Relaxed surfaces of PdSe (P42/m)

Miller indices refer to the conventional cell with roughly a = 6.8 Å, c = 7.0 Å. A slab's termination, or an adsorbate's site, needn't be the most stable one. Unless it was free, the lattice is the bulk crystal's, which may come from another functional.

A (210) slab with C added as an adsorbate (1 C, 48 Pd and 48 Se atoms), relaxed in RPBE with the first 59 atoms held:
97
Lattice="14.1238 0 0 0 15.464 0 0 0 23.5584" pbc="T T F"
Se 4.601 7.364 5.921
Se 9.523 7.364 5.921
Se 2.216 7.312 5.996
Se 11.908 7.312 5.996
Se 1.744 14.126 6.212
Se 12.38 14.126 6.212
Se 5.185 14.246 6.382
Se 8.939 14.246 6.382
Pd 3.493 5.524 7.23
Pd 10.631 5.524 7.23
Pd 0 12.571 7.244
Pd 3.416 0.144 7.483
Pd 10.708 0.144 7.483
Pd 1.942 9.185 7.547
Pd 4.89 9.214 7.487
Pd 9.233 9.214 7.487
Pd 12.182 9.185 7.547
Pd 3.516 12.74 7.469
Pd 10.608 12.74 7.469
Pd 0 15.286 7.718
Pd 7.062 14.995 7.902
Pd 7.062 2.47 8.307
Se 5.383 4.35 8.34
Se 8.741 4.35 8.34
Pd 0 2.581 8.473
Se 1.684 4.422 8.491
Se 12.44 4.422 8.491
Se 1.821 11.356 8.71
Se 5.141 11.352 8.696
Se 8.983 11.352 8.696
Se 12.303 11.356 8.71
Pd 7.062 6.112 8.871
Se 5.194 0.845 9.025
Se 8.93 0.845 9.025
Pd 0 6.177 9.042
Se 1.791 0.919 9.17
Se 12.333 0.919 9.17
Se 5.468 7.898 9.491
Se 8.656 7.898 9.491
Se 1.596 7.944 9.674
Se 12.527 7.944 9.674
Pd 7.062 12.558 9.795
Pd 0 12.502 10.089
Pd 3.503 14.862 10.428
Pd 10.621 14.862 10.428
Pd 5.006 3.064 10.466
Pd 9.118 3.064 10.466
Pd 3.531 10.825 10.529
Pd 10.593 10.825 10.529
Pd 2.056 3.122 10.593
Pd 12.068 3.122 10.593
Pd 3.559 6.787 10.63
Pd 10.565 6.787 10.63
Pd 7.062 9.147 10.97
Pd 0 9.092 11.263
Se 5.465 13.705 11.385
Se 8.658 13.705 11.385
Se 1.594 13.751 11.568
Se 12.53 13.751 11.568
Se 5.376 5.319 11.825
Se 8.987 5.109 12.008
Se 12.373 5.441 11.952
Pd 7.058 15.457 12.017
Se 1.964 5.353 12.095
Pd 0.001 0.077 12.184
Se 5.212 10.299 12.265
Se 8.903 10.37 12.275
Se 1.935 10.273 12.368
Se 12.175 10.263 12.393
Se 5.343 1.723 12.544
Se 8.76 1.73 12.562
Pd 7.039 3.521 12.559
Se 1.684 1.833 12.72
Se 12.457 1.85 12.719
Pd 0.032 3.732 12.712
Pd 0.103 6.686 13.19
Pd 7.006 6.118 13.504
Pd 5.08 12.446 13.479
Pd 9.031 12.494 13.527
Pd 3.802 6.033 13.584
Pd 3.618 8.914 13.578
Pd 2.142 12.416 13.575
Pd 11.957 12.431 13.573
Pd 10.695 5.786 13.679
Pd 3.554 0.634 13.838
Pd 10.575 0.663 13.838
Pd 7.636 8.787 13.833
Pd 10.513 8.884 13.764
Se 2.017 7.366 14.713
Se 12.308 7.354 14.725
C 9.096 7.855 14.663
Se 5.456 7.677 14.818
Se 2.429 14.272 15.14
Se 4.817 14.291 15.063
Se 9.313 14.345 15.096
Se 11.702 14.291 15.134
Se 8.848 6.179 15.373

A (210) slab with C added as an adsorbate (1 C, 48 Pd and 48 Se atoms), relaxed in RPBE with the first 59 atoms held:
97
Lattice="14.1238 0 0 0 15.464 0 0 0 23.5584" pbc="T T F"
Se 4.601 7.364 5.921
Se 9.523 7.364 5.921
Se 2.216 7.312 5.996
Se 11.908 7.312 5.996
Se 1.744 14.126 6.212
Se 12.38 14.126 6.212
Se 5.185 14.246 6.382
Se 8.939 14.246 6.382
Pd 3.493 5.524 7.23
Pd 10.631 5.524 7.23
Pd 0 12.571 7.244
Pd 3.416 0.144 7.483
Pd 10.708 0.144 7.483
Pd 1.942 9.185 7.547
Pd 4.89 9.214 7.487
Pd 9.233 9.214 7.487
Pd 12.182 9.185 7.547
Pd 3.516 12.74 7.469
Pd 10.608 12.74 7.469
Pd 0 15.286 7.718
Pd 7.062 14.995 7.902
Pd 7.062 2.47 8.307
Se 5.383 4.35 8.34
Se 8.741 4.35 8.34
Pd 0 2.581 8.473
Se 1.684 4.422 8.491
Se 12.44 4.422 8.491
Se 1.821 11.356 8.71
Se 5.141 11.352 8.696
Se 8.983 11.352 8.696
Se 12.303 11.356 8.71
Pd 7.062 6.112 8.871
Se 5.194 0.845 9.025
Se 8.93 0.845 9.025
Pd 0 6.177 9.042
Se 1.791 0.919 9.17
Se 12.333 0.919 9.17
Se 5.468 7.898 9.491
Se 8.656 7.898 9.491
Se 1.596 7.944 9.674
Se 12.527 7.944 9.674
Pd 7.062 12.558 9.795
Pd 0 12.502 10.089
Pd 3.503 14.862 10.428
Pd 10.621 14.862 10.428
Pd 5.006 3.064 10.466
Pd 9.118 3.064 10.466
Pd 3.531 10.825 10.529
Pd 10.593 10.825 10.529
Pd 2.056 3.122 10.593
Pd 12.068 3.122 10.593
Pd 3.559 6.787 10.63
Pd 10.565 6.787 10.63
Pd 7.062 9.147 10.97
Pd 0 9.092 11.263
Se 5.465 13.705 11.385
Se 8.658 13.705 11.385
Se 1.594 13.751 11.568
Se 12.53 13.751 11.568
Pd 7.062 0.036 11.95
Se 1.87 5.339 12.047
Se 12.254 5.339 12.047
Se 5.26 5.354 11.986
Se 8.864 5.354 11.986
Pd 0 0.07 12.201
Se 5.18 10.198 12.233
Se 8.944 10.198 12.233
Se 1.918 10.28 12.345
Se 12.206 10.28 12.345
Se 5.404 1.787 12.554
Se 8.72 1.787 12.554
Pd 7.062 3.668 12.566
Se 1.704 1.817 12.728
Se 12.42 1.817 12.728
Pd 0 3.705 12.716
Pd 0 6.659 13.181
Pd 7.062 6.684 13.215
Pd 2.227 12.407 13.549
Pd 11.896 12.407 13.549
Pd 3.53 8.867 13.557
Pd 10.594 8.867 13.557
Pd 3.578 6.014 13.673
Pd 10.546 6.014 13.673
Pd 5.418 12.322 13.694
Pd 8.706 12.322 13.694
Pd 3.634 0.601 13.79
Pd 10.49 0.601 13.79
Pd 7.062 9.762 14.43
C 7.062 11.637 14.392
Se 1.84 7.428 14.72
Se 12.283 7.428 14.72
Se 5.295 7.542 14.801
Se 8.829 7.542 14.801
Se 2.571 14.23 15.126
Se 11.553 14.23 15.126
Se 4.938 14.358 15.163
Se 9.186 14.358 15.163

A (210) slab with C added as an adsorbate (1 C, 48 Pd and 48 Se atoms), relaxed in RPBE with the first 59 atoms held:
97
Lattice="14.1238 0 0 0 15.464 0 0 0 23.5584" pbc="T T F"
Se 4.601 7.364 5.921
Se 9.523 7.364 5.921
Se 2.216 7.312 5.996
Se 11.908 7.312 5.996
Se 1.744 14.126 6.212
Se 12.38 14.126 6.212
Se 5.185 14.246 6.382
Se 8.939 14.246 6.382
Pd 3.493 5.524 7.23
Pd 10.631 5.524 7.23
Pd 0 12.571 7.244
Pd 3.416 0.144 7.483
Pd 10.708 0.144 7.483
Pd 1.942 9.185 7.547
Pd 4.89 9.214 7.487
Pd 9.233 9.214 7.487
Pd 12.182 9.185 7.547
Pd 3.516 12.74 7.469
Pd 10.608 12.74 7.469
Pd 0 15.286 7.718
Pd 7.062 14.995 7.902
Pd 7.062 2.47 8.307
Se 5.383 4.35 8.34
Se 8.741 4.35 8.34
Pd 0 2.581 8.473
Se 1.684 4.422 8.491
Se 12.44 4.422 8.491
Se 1.821 11.356 8.71
Se 5.141 11.352 8.696
Se 8.983 11.352 8.696
Se 12.303 11.356 8.71
Pd 7.062 6.112 8.871
Se 5.194 0.845 9.025
Se 8.93 0.845 9.025
Pd 0 6.177 9.042
Se 1.791 0.919 9.17
Se 12.333 0.919 9.17
Se 5.468 7.898 9.491
Se 8.656 7.898 9.491
Se 1.596 7.944 9.674
Se 12.527 7.944 9.674
Pd 7.062 12.558 9.795
Pd 0 12.502 10.089
Pd 3.503 14.862 10.428
Pd 10.621 14.862 10.428
Pd 5.006 3.064 10.466
Pd 9.118 3.064 10.466
Pd 3.531 10.825 10.529
Pd 10.593 10.825 10.529
Pd 2.056 3.122 10.593
Pd 12.068 3.122 10.593
Pd 3.559 6.787 10.63
Pd 10.565 6.787 10.63
Pd 7.062 9.147 10.97
Pd 0 9.092 11.263
Se 5.465 13.705 11.385
Se 8.658 13.705 11.385
Se 1.594 13.751 11.568
Se 12.53 13.751 11.568
Se 5.283 5.251 11.878
Se 8.864 5.253 11.893
Pd 7.079 0.007 12.023
Se 12.268 5.344 12.024
Se 1.896 5.351 12.036
Pd 14.121 0.082 12.166
Se 8.883 10.237 12.299
Se 5.247 10.291 12.347
Se 1.925 10.288 12.361
Se 12.198 10.302 12.399
Se 8.808 1.73 12.595
Se 5.396 1.763 12.568
Pd 7.086 3.594 12.605
Se 1.692 1.829 12.714
Se 12.477 1.878 12.708
Pd 0.035 3.736 12.748
Pd 0.017 6.651 13.157
Pd 7.061 6.345 13.355
Pd 8.833 12.373 13.493
Pd 5.169 12.459 13.515
Pd 3.674 6.034 13.582
Pd 10.493 6.016 13.578
Pd 3.556 8.904 13.59
Pd 10.568 8.861 13.561
Pd 2.208 12.429 13.557
Pd 11.673 12.532 13.581
Pd 3.588 0.651 13.817
Pd 7.079 9.066 13.825
Pd 10.667 0.598 13.915
Se 1.895 7.394 14.679
Se 12.256 7.392 14.671
C 11.177 14.097 14.687
Se 8.804 7.487 14.847
Se 5.326 7.529 14.855
Se 9.307 14.129 15.116
Se 2.5 14.271 15.132
Se 4.883 14.342 15.061
Se 12.438 15.108 15.581

A (210) slab (48 Pd and 48 Se atoms), relaxed in RPBE with the first 59 atoms held:
96
Lattice="14.1238 0 0 0 15.464 0 0 0 23.5584" pbc="T T F"
Se 4.601 7.364 5.921
Se 9.523 7.364 5.921
Se 2.216 7.312 5.996
Se 11.908 7.312 5.996
Se 1.744 14.126 6.212
Se 12.38 14.126 6.212
Se 5.185 14.246 6.382
Se 8.939 14.246 6.382
Pd 3.493 5.524 7.23
Pd 10.631 5.524 7.23
Pd 0 12.571 7.244
Pd 3.416 0.144 7.483
Pd 10.708 0.144 7.483
Pd 1.942 9.185 7.547
Pd 4.89 9.214 7.487
Pd 9.233 9.214 7.487
Pd 12.182 9.185 7.547
Pd 3.516 12.74 7.469
Pd 10.608 12.74 7.469
Pd 0 15.286 7.718
Pd 7.062 14.995 7.902
Pd 7.062 2.47 8.307
Se 5.383 4.35 8.34
Se 8.741 4.35 8.34
Pd 0 2.581 8.473
Se 1.684 4.422 8.491
Se 12.44 4.422 8.491
Se 1.821 11.356 8.71
Se 5.141 11.352 8.696
Se 8.983 11.352 8.696
Se 12.303 11.356 8.71
Pd 7.062 6.112 8.871
Se 5.194 0.845 9.025
Se 8.93 0.845 9.025
Pd 0 6.177 9.042
Se 1.791 0.919 9.17
Se 12.333 0.919 9.17
Se 5.468 7.898 9.491
Se 8.656 7.898 9.491
Se 1.596 7.944 9.674
Se 12.527 7.944 9.674
Pd 7.062 12.558 9.795
Pd 0 12.502 10.089
Pd 3.503 14.862 10.428
Pd 10.621 14.862 10.428
Pd 5.006 3.064 10.466
Pd 9.118 3.064 10.466
Pd 3.531 10.825 10.529
Pd 10.593 10.825 10.529
Pd 2.056 3.122 10.593
Pd 12.068 3.122 10.593
Pd 3.559 6.787 10.63
Pd 10.565 6.787 10.63
Pd 7.062 9.147 10.97
Pd 0 9.092 11.263
Se 5.465 13.705 11.385
Se 8.658 13.705 11.385
Se 1.594 13.751 11.568
Se 12.53 13.751 11.568
Se 5.268 5.262 11.892
Se 8.851 5.264 11.889
Pd 7.062 0.009 12.015
Se 1.867 5.341 12.04
Se 12.253 5.342 12.038
Pd 0 0.075 12.184
Se 5.238 10.295 12.346
Se 8.887 10.29 12.349
Se 1.921 10.296 12.364
Se 12.201 10.295 12.363
Se 5.377 1.762 12.568
Se 8.747 1.761 12.567
Pd 7.062 3.602 12.596
Se 1.68 1.837 12.719
Se 12.443 1.836 12.718
Pd 14.122 3.715 12.752
Pd 14.121 6.652 13.164
Pd 7.059 6.359 13.345
Pd 5.116 12.464 13.511
Pd 9.009 12.462 13.508
Pd 3.647 6.038 13.58
Pd 10.472 6.034 13.58
Pd 3.547 8.908 13.591
Pd 10.579 8.903 13.59
Pd 2.171 12.435 13.572
Pd 11.954 12.434 13.572
Pd 3.568 0.66 13.829
Pd 10.555 0.658 13.828
Pd 7.058 9.076 13.816
Se 1.877 7.402 14.68
Se 12.241 7.395 14.684
Se 5.317 7.525 14.849
Se 8.804 7.524 14.847
Se 2.461 14.285 15.139
Se 4.846 14.337 15.064
Se 9.278 14.333 15.063
Se 11.663 14.283 15.139
